Relaxed surfaces of ZnFe6Co (P4/mmm)

Miller indices refer to the conventional cell with roughly a = 2.9 Å, c = 11.5 Å. A slab's termination, or an adsorbate's site, needn't be the most stable one. Unless it was free, the lattice is the bulk crystal's, which may come from another functional.

A (001) slab (1 Co, 6 Fe and 1 Zn atoms, net moment 18.1 μB), relaxed in r2SCAN with the first 4 atoms held:
8
Lattice="2.8806 0 0 0 2.8806 0 0 0 24.0361" pbc="T T F"
Fe 1.44 1.44 9.872
Co 0 0 11.254
Fe 1.44 1.44 12.636
Fe 0 0 14.088
Fe 1.44 1.44 7.085
Fe 0 0 8.402
Fe 1.44 1.44 15.458
Zn 0 0 16.922
